Relaxed crystal structures

Ni5P4 (P63mc), relaxed in r2SCAN:
{"group": "P6_3mc", "cell": {"a": 6.737, "c": 10.913}, "sites": [["Ni", "2a", 0, 0, 0], ["Ni", "6c", 0.2068, 0.7932, 0.0395], ["Ni", "6c", 0.46, 0.54, 0.6806], ["Ni", "6c", 0.4628, 0.5372, 0.3904], ["P", "2a", 0, 0, 0.3011], ["P", "2b", "1/3", "2/3", 0.8601], ["P", "6c", 0.1792, 0.8208, 0.2436], ["P", "6c", 0.1813, 0.8187, 0.5325]]}
